Relaxed structures: amorphous Ti29Y29Zr25Si17 oxide

A learned potential made each cell by melting and quenching, and DFT then relaxed it at 0 K.

A cell of the glass, with its volume free (O65Si6Ti10Y10Zr9), relaxed in r2SCAN+rVV10:
100
Lattice="10.7846 0 0 0 10.7846 0 0 0 10.7846" pbc="T T T"
Y 2.446 5.13 0.327
Zr 0.386 0.465 0.431
O 3.88 10.235 0.431
O 8.793 7.719 0.571
Y 9.228 5.288 0.662
O 7.83 10.607 0.721
O 3.51 3.111 0.776
O 4.209 6.394 0.87
O 1.681 8.396 0.89
Ti 10.667 8.415 1.322
O 0.5 4.501 1.487
O 10.029 1.734 1.559
Zr 7.943 1.541 1.713
O 7.832 3.66 1.671
O 1.716 0.894 1.838
Y 7.036 8.755 1.917
O 4.74 8.495 2.041
O 10.681 9.935 2.251
O 7.742 6.025 2.369
O 10.565 6.886 2.495
Y 2.839 9.821 2.514
O 6.087 1.953 2.672
O 5.397 4.716 2.718
O 2.757 5.184 2.666
Si 7.027 4.595 2.777
Y 3.814 3.063 2.883
Zr 4.37 6.604 2.901
Ti 0.81 5.405 2.981
Zr 0.143 1.134 3.417
O 8.702 0.971 3.502
O 8.511 8.591 3.531
O 6.54 10.205 3.55
O 3.939 0.68 3.561
O 2.772 7.848 3.759
Ti 5.712 0.966 4.114
O 1.936 2.634 4.106
O 10.356 4.737 4.141
O 6.024 7.161 4.097
Y 8.91 6.467 4.244
O 7.378 4.327 4.36
O 1.575 10.623 4.356
Ti 8.12 9.961 4.594
O 1.542 5.829 4.882
O 10.47 2.375 5.046
O 4.781 2.578 5.002
Si 2.528 7.083 5.198
O 9.818 10.656 5.185
Zr 2.973 1.162 5.443
O 7.11 1.395 5.418
O 3.954 6.37 5.506
O 10.119 7.949 5.55
Zr 1.067 3.938 5.696
Ti 8.945 1.688 5.793
Ti 6.025 6.836 5.891
Zr 0.62 9.578 5.979
Zr 6.375 3.4 6.056
O 4.693 10.749 6.057
O 7.876 6.742 6.22
O 7.285 9.503 6.198
O 2.027 8.096 6.356
O 2.52 2.782 6.599
O 5.743 5.179 6.725
O 8.335 3.239 6.826
O 1.822 0.229 6.87
Ti 9.229 7.704 7.18
O 5.316 7.936 7.183
Ti 5.633 9.788 7.233
O 9.347 1.031 7.405
O 0.043 3.41 7.448
O 1.771 5.277 7.374
O 5.858 2.539 7.817
Y 3.841 5.761 7.825
O 10.39 9.279 7.755
O 10.293 6.585 7.962
Y 1.487 1.856 8.346
Ti 9.263 2.796 8.465
O 6.564 0.106 8.56
Ti 0.485 4.946 8.739
O 8.144 8.319 8.754
O 4.236 9.744 8.774
Si 6.45 1.679 9.019
Y 8.806 10.454 9.126
Y 1.071 8.165 9.164
O 3.529 1.586 9.364
O 4.181 4.287 9.398
O 3.122 7.194 9.373
O 7.967 1.944 9.539
O 9.631 4.181 9.531
O 10.451 1.462 9.575
O 1.559 3.765 9.592
O 1.822 10.593 9.644
Si 3.44 10.755 9.747
O 7.698 5.866 9.943
Si 7.749 7.43 10.063
Si 4.259 2.883 10.164
O 0.605 6.221 10.189
O 5.684 2.113 10.403
O 10.403 9.454 10.459
O 6.331 8.115 10.575
Zr 4.33 8.167 10.718

A cell of the glass, with its volume free (O65Si6Ti10Y10Zr9), relaxed in r2SCAN+rVV10:
100
Lattice="10.8329 0 0 0 10.8329 0 0 0 10.8329" pbc="T T T"
O 5.559 1.009 0.126
O 2.964 9.621 0.102
Zr 0.805 2.347 0.331
O 9.928 3.762 0.444
O 8.075 0.697 0.469
O 6.543 9.307 0.616
O 2.523 1.491 0.853
O 9.841 8.306 1.054
Si 2.83 7.193 1.207
O 4.405 7.574 1.183
Ti 8.605 2.332 1.261
Ti 6.383 0.123 1.586
O 10.255 1.457 1.591
O 7.313 6.409 1.73
Zr 7.94 8.281 1.654
O 4.585 3.249 1.964
Y 5.262 5.498 1.987
O 2.917 5.762 2.018
O 1.824 8.197 2.029
Y 2.771 10.486 2.116
O 1.166 3.44 2.211
O 6.975 1.78 2.435
Ti 10.769 7.974 2.553
O 4.923 10.661 2.683
O 10.828 6.136 2.776
O 7.754 10.079 2.79
O 9.057 3.159 3.03
O 6.587 4.219 3.228
Y 8.642 5.348 3.214
O 1.378 0.671 3.31
Ti 5.657 2.724 3.298
Zr 1.626 5.039 3.347
Zr 0.105 2.184 3.457
O 8.906 7.85 3.454
O 10.816 9.395 3.758
Ti 9.025 9.863 4.127
O 4.102 1.483 4.243
O 3.14 3.919 4.346
O 5.102 6.139 4.293
O 5.54 8.846 4.345
O 9.743 0.93 4.643
O 2.919 9.364 4.65
O 0.089 4.122 4.73
Ti 4.514 10.382 4.805
O 2.117 6.404 4.907
Si 3.137 2.46 5.105
Si 5.45 7.456 5.136
O 8.169 4.844 5.241
O 1.565 2.09 5.391
Y 1.066 10.665 5.382
O 6.238 2.505 5.451
Y 8.468 2.657 5.501
O 8.522 9.728 5.758
Ti 2.383 7.848 5.929
O 6.799 7.309 6.085
Y 3.817 5.174 6.155
Si 0.043 4.674 6.284
O 10.248 6.179 6.327
O 4.243 7.493 6.273
O 0.776 8.702 6.314
O 5.573 10.506 6.318
O 3.183 0.322 6.372
O 3.755 2.917 6.559
Zr 8.118 5.955 6.864
O 1.48 4.446 7.04
Si 6.03 2.829 7.069
O 9.744 3.81 7.107
O 5.934 4.488 7.155
Y 7.269 9.201 7.371
O 0.433 0.522 7.515
O 7.567 2.338 7.585
O 1.99 6.919 7.567
Y 1.815 2.305 7.723
Ti 4.34 0.142 7.797
Zr 10.795 7.638 7.893
O 8.783 7.704 7.858
O 5.309 2.022 8.354
O 3.888 5.199 8.413
O 3.512 9.422 8.402
O 8.841 0.082 8.716
O 7.741 5.21 8.749
Si 10.342 0.666 8.849
O 6.018 10.306 8.827
O 3.029 0.988 8.994
Ti 5.697 5.408 9.008
O 5.878 7.179 8.985
O 10.414 2.312 9.144
Zr 1.998 5.512 9.094
O 10.722 5.707 9.051
O 0.74 8.911 9.156
Zr 9.312 4.089 9.377
Zr 7.148 1.175 9.492
Ti 2.063 10.106 9.499
O 2.021 3.53 9.811
O 0.529 0.387 10.134
Y 4.895 8.72 10.13
O 7.768 2.969 10.383
O 2.35 6.805 10.545
O 5.301 4.707 10.608
Y 4.117 2.621 10.671

A cell of the glass, with its volume free (O63Si6Ti10Y10Zr8), relaxed in r2SCAN+rVV10:
97
Lattice="10.6071 0 0 0 10.6071 0 0 0 10.6071" pbc="T T T"
O 7.386 0.582 0.078
O 8.38 8.037 0.096
Ti 1.953 3.106 0.352
O 3.764 5.232 0.474
Zr 0.718 0.303 0.606
O 0.899 4.519 0.602
O 0.172 8.68 0.789
O 8.561 5.151 0.853
O 3.724 3.037 1.405
O 6.39 3.812 1.436
O 5.932 6.536 1.514
O 6.285 9.235 1.47
Y 1.418 6.334 1.705
O 1.633 1.914 1.8
O 8.85 2.684 1.759
Si 7.962 4.015 1.89
O 3.884 8.249 1.886
Si 5.524 7.995 2.121
Y 7.837 0.441 2.189
O 10.047 0.399 2.265
O 1.757 9.829 2.251
Zr 4.691 4.713 2.399
O 4.151 0.209 2.589
Si 3.239 9.476 2.767
Ti 3.421 1.847 2.896
O 3.101 5.762 3.009
O 8.562 8.953 3.118
Zr 10.538 9.252 3.237
O 8.01 4.589 3.393
O 0.412 4.769 3.515
O 0.582 7.356 3.485
Y 0.191 2.557 3.592
O 4.726 2.926 3.706
O 5.695 8.035 3.729
O 2.236 1.654 4.242
O 5.528 5.456 4.188
O 3.093 8.976 4.302
O 7.053 10.582 4.377
O 9.041 1.792 4.528
Ti 7.328 8.698 4.531
Ti 0.278 6.021 4.824
Y 3.776 6.86 4.805
Ti 7.203 5.282 4.86
O 7.999 6.959 4.92
O 0.387 10.15 5.011
O 4.735 0.696 5.623
Ti 8.348 0.679 5.678
Y 2.607 0.028 5.781
Zr 5.256 2.677 5.797
O 1.774 5.873 5.789
O 7.048 3.671 5.851
O 3.843 4.126 6.035
O 9.508 5.154 6.004
O 8.523 9.29 5.957
O 0.731 3.175 6.062
O 10.504 7.62 6.232
O 6.031 8.526 6.26
O 6.954 1.318 6.661
Ti 10.447 9.498 6.694
O 6.645 5.811 6.817
O 3.599 7.542 6.836
Ti 5.783 10.241 6.809
Si 10.214 3.978 6.9
O 2.833 1.731 7.234
Y 8.45 7.188 7.201
O 9.542 0.475 7.268
Zr 2.458 3.748 7.335
O 1.512 9.488 7.351
O 9.056 3.155 7.689
O 5.52 3.165 7.84
Ti 7.134 4.115 7.85
Y 1.566 7.187 7.758
Zr 5.193 6.844 7.85
O 4.351 10.125 7.97
O 0.558 4.665 8.104
O 7.006 10.222 8.307
O 3.317 5.563 8.455
O 10.057 8.156 8.651
O 8.454 5.528 8.806
O 6.783 7.721 8.771
Ti 3.36 0.912 8.908
Zr 8.232 1.05 8.906
O 5.961 5.218 9.234
O 2.983 2.945 9.372
O 7.518 2.977 9.479
O 4.467 7.507 9.736
Y 9.699 3.986 9.91
Si 3.378 6.303 9.949
O 9.717 10.388 9.928
O 2.321 0.018 10.033
O 4.812 1.105 9.953
Y 5.794 9.685 10.001
Y 5.25 3.247 10.126
O 1.9 6.917 10.141
Si 9.714 8.733 10.149
O 0.467 2.165 10.179
Zr 7.256 6.403 10.358

A cell of the glass, with its volume free (O65Si6Ti10Y10Zr9), relaxed in r2SCAN+rVV10:
100
Lattice="10.6954 0 0 0 10.6954 0 0 0 10.6954" pbc="T T T"
O 8.252 0.23 0.041
O 8.302 7.619 0.245
Si 9.712 0.851 0.287
O 2.44 6.611 0.254
Y 2.779 4.601 0.854
O 5.199 6.592 0.863
Ti 5.884 4.948 1.176
O 1.882 2.478 1.307
O 4.686 3.641 1.31
Zr 0.093 3.207 1.64
Si 8.98 8.152 1.611
O 5.992 1.076 1.654
O 9.435 5.155 1.712
O 10.613 7.927 1.706
O 2.348 10.275 1.721
O 10.163 1.146 1.839
Y 3.233 8.012 1.846
Y 3.761 1.625 2.066
O 8.005 3.136 2.107
O 8.807 9.656 2.247
O 1.306 4.934 2.482
Si 8.236 4.643 2.717
O 6.724 5.317 2.776
O 3.62 5.945 2.944
O 8.358 7.356 2.903
Y 0.376 9.995 2.933
Ti 7.079 1.755 3.04
O 4.757 8.53 3.315
Y 10.471 6.444 3.535
O 0.02 3.074 3.648
O 3.074 3.068 3.779
O 1.913 8.271 3.771
O 6.802 10.518 3.784
O 6.074 2.946 3.928
Ti 2.53 4.815 3.974
Ti 8.099 9.038 4.029
O 4.239 0.811 4.101
O 8.764 4.866 4.224
O 8.515 1.777 4.26
Y 5.379 6.539 4.29
O 9.974 8.643 4.441
Ti 5.155 9.981 4.354
Si 10.058 2.078 4.706
O 0.419 0.821 4.885
O 1.195 5.513 5.02
O 6.975 7.978 5.013
Zr 4.438 2.662 5.345
O 4.027 4.751 5.383
Si 2.282 8.257 5.375
O 8.586 10.186 5.532
Y 7.573 3.667 5.688
O 3.609 7.342 5.782
O 2.672 9.762 5.948
O 5.386 9.784 6.127
O 6.252 1.83 6.158
O 9.692 2.776 6.155
O 6.33 5.67 6.218
O 0.949 7.946 6.246
O 9.225 6.924 6.375
Ti 9.723 8.909 6.413
O 3.232 1.799 6.684
Zr 1.481 0.583 6.784
Zr 7.077 0.119 6.863
Y 0.451 5.994 7.012
Ti 7.446 7.138 6.977
Zr 4.225 5.729 7.339
O 10.684 10.118 7.351
O 8.029 8.883 7.469
O 4.921 3.608 7.587
O 2.264 4.857 7.742
Y 4.114 9.183 7.798
O 7.763 3.713 7.898
O 5.651 7.574 7.916
O 0.809 2.163 8.066
O 8.235 0.994 8.185
Zr 9.434 2.521 8.237
O 5.503 0.189 8.447
O 10.256 4.494 8.389
O 3.023 7.248 8.364
O 2.642 0.191 8.541
Zr 4.108 1.827 8.642
O 7.87 6.413 8.633
Ti 1.382 3.748 8.908
Ti 6.299 3.97 8.938
O 5.123 5.469 9.197
O 0.487 7.071 9.152
O 2.966 3.18 9.637
Si 1.998 7.398 9.619
O 5.92 2.395 9.71
Zr 6.364 7.2 9.885
Y 9.55 5.812 10.138
O 2.47 8.881 10.187
O 0.328 0.053 10.396
O 9.747 2.387 10.355
O 5.766 9.063 10.394
Zr 6.276 0.306 10.469
Ti 2.177 10.636 10.518
O 3.916 0.797 10.609
O 0.753 4.442 10.569
O 7.169 4.877 10.565

A cell of the glass, with its volume free (O65Si6Ti10Y10Zr9), relaxed in r2SCAN+rVV10:
100
Lattice="10.8023 0 0 0 10.8023 0 0 0 10.8023" pbc="T T T"
O 4.508 8.347 0.065
O 0.118 0.13 0.25
O 3.12 5.394 0.163
O 3.364 2.437 0.389
Ti 10.121 3.584 0.605
Ti 3.022 9.428 0.565
Y 8.254 6.263 0.811
O 7.53 0.456 0.944
O 8.177 3.58 0.99
O 10.274 7.498 1.248
O 2.218 7.947 1.219
Y 4.451 6.532 1.338
O 4.683 10.539 1.256
O 0.745 4.748 1.5
O 2.33 0.123 1.712
O 0.395 2.439 1.831
O 5.793 2.671 1.811
O 9.47 9.727 2.047
Zr 3.765 1.601 2.086
Zr 0.317 0.316 2.305
O 6.447 5.664 2.361
Si 1.18 3.641 2.64
O 6.514 9.376 2.564
Ti 7.98 0.062 2.772
Ti 6.936 3.927 2.758
Si 4.96 9.878 2.792
O 2.704 3.155 3.031
Ti 10.089 8.016 2.969
O 4.301 8.413 3.016
O 9.297 1.218 3.104
O 8.661 6.808 3.062
O 3.525 5.847 3.157
O 0.765 9.32 3.462
O 8.648 4.101 3.608
O 4.427 0.311 3.66
O 0.243 6.697 3.916
O 6.915 0.959 4.008
O 0.457 4.046 4.014
Y 6.766 7.539 4.005
Y 2.43 7.569 3.996
O 0.88 1.107 4.081
O 8.371 9.206 4.204
O 6.012 3.689 4.321
Ti 9.696 5.399 4.462
Y 3.769 4.351 4.697
Y 10.031 2.415 5.037
Ti 6.39 2.014 5.371
Zr 1.015 10.362 5.379
O 8.019 6.26 5.516
Si 9.036 9.475 5.63
O 3.038 6.23 5.682
O 5.752 8.268 5.728
O 10.463 8.64 5.699
O 2.611 9.193 5.654
O 9.589 0.205 5.793
O 4.612 2.411 5.951
O 9.974 4.6 6.045
O 7.989 2.448 6.067
O 1.699 1.245 6.361
O 2.549 3.956 6.57
Ti 3.029 2.197 6.926
O 6.532 0.715 6.988
O 8.354 9 6.991
Si 8.018 6.079 7.126
Si 5.628 8.01 7.282
Ti 2.735 5.894 7.42
O 3.96 0.152 7.545
O 10.248 2.132 7.508
O 0.892 9.986 7.556
Zr 8.565 1.084 7.717
O 1.559 7.401 7.696
O 4.118 7.576 7.738
Zr 2.757 9.134 7.724
O 9.408 6.538 7.832
O 6.638 6.81 7.751
Zr 10.29 8.418 7.835
O 7.683 4.672 7.93
Si 5.477 0.11 8.051
Y 10.266 4.268 8.279
O 4.321 5.111 8.282
O 5.877 9.307 8.296
O 2.572 2.255 8.708
O 1.591 5.005 8.825
Ti 6.077 5.051 8.948
O 9.441 10.304 8.918
Y 0.853 0.888 9.114
O 8.134 2.181 9.288
O 5.812 0.665 9.548
O 0.06 8.126 9.724
O 2.486 9.898 9.694
O 5.518 3.467 9.756
Zr 3.346 3.82 9.784
O 10.78 2.811 10.002
O 9.853 5.203 10.437
O 6.325 5.955 10.435
Y 6.247 9.567 10.71
Zr 6.827 2.171 10.786
Y 1.103 6.389 10.781
O 7.949 8.272 10.792
Zr 9.694 9.334 10.8

A cell of the glass, with its volume free (O63Si6Ti10Y10Zr8), relaxed in r2SCAN+rVV10:
97
Lattice="10.7038 0 0 0 10.7038 0 0 0 10.7038" pbc="T T T"
Y 3.896 9.815 0.023
O 10.598 6.859 0.134
Si 9.149 1.472 0.218
O 1.986 8.546 0.28
O 2.546 6.053 0.447
O 10.633 0.822 0.611
O 4.835 3.813 0.705
O 4.742 0.876 1.141
O 8.814 5.131 1.098
O 4.461 8.187 1.294
O 6.87 9.825 1.287
Ti 7.088 5.48 1.413
Zr 0.71 9.628 1.391
O 2.288 2.05 1.461
O 9.561 8.952 1.545
O 8.393 1.788 1.625
Zr 6.106 2.286 1.559
Ti 2.864 7.3 1.613
Y 2.921 4.197 1.674
O 0.558 4.823 1.934
O 2.606 10.252 1.911
Y 9.737 6.878 2.292
O 7.345 6.942 2.419
Ti 3.561 0.919 2.645
O 6.77 4.063 2.587
O 1.168 7.798 2.591
O 3.798 6.114 2.765
Y 8.519 10.398 2.775
O 4.422 2.669 3.014
Y 5.77 8.48 3.038
O 0.279 10.317 3.331
O 6.703 1.55 3.467
O 0.244 2.711 3.482
Si 0.586 4.327 3.483
Y 8.546 3.147 3.644
O 4.635 10.43 3.695
O 2.097 4.521 3.998
O 2.411 0.957 4.308
O 10.004 4.952 4.272
O 9.877 8.071 4.318
O 2.991 8.381 4.317
Ti 0.432 1.089 4.353
O 9.207 1.154 4.43
O 7.439 9.393 4.351
Ti 1.053 8.297 4.538
Ti 5.511 2.966 4.626
Zr 3.324 6.186 4.73
O 5.138 7.405 5.064
O 4.56 4.46 5.191
O 7.19 3.154 5.33
O 1.287 6.673 5.253
Zr 3.429 10.199 5.318
Y 7.373 0.641 5.597
Ti 8.815 8.466 5.841
O 4.883 1.808 5.957
O 1.445 9.507 5.954
O 0.569 1.175 6.239
Si 5.7 8.106 6.404
O 5.395 9.723 6.419
O 7.236 7.728 6.549
O 8.983 10.042 6.529
Y 10.683 5.468 6.741
O 3.193 6.042 6.809
O 1.47 3.581 6.943
O 9.634 3.184 7.035
O 9.518 7.197 7.016
Y 3.642 3.795 7.105
Si 0.353 2.453 7.23
O 3.247 0.145 7.335
O 7.067 1.484 7.654
O 5.242 7.346 7.801
Zr 1.302 10.474 7.862
Zr 5.173 0.895 7.986
O 6.605 4.495 8.11
Si 3.814 6.63 8.188
Zr 8.024 3.183 8.469
Y 7.64 6.698 8.546
O 0.544 1.593 8.598
O 4.512 2.585 8.725
O 0.918 5.849 8.729
O 9.117 5.033 8.85
O 0.467 8.953 8.806
O 4.072 5.21 8.932
O 2.987 7.817 8.861
O 5.789 10.351 9.547
Ti 1.175 7.469 9.578
O 7.629 8.452 9.728
O 2.316 0.362 9.789
Ti 5.497 4.202 9.751
O 8.311 0.336 10.133
O 9.472 2.811 10.085
O 6.831 2.871 10.233
O 1.467 3.603 10.281
Zr 10.521 4.881 10.358
O 6.417 5.751 10.405
Si 7.188 9.832 10.372
Ti 1.461 1.821 10.569
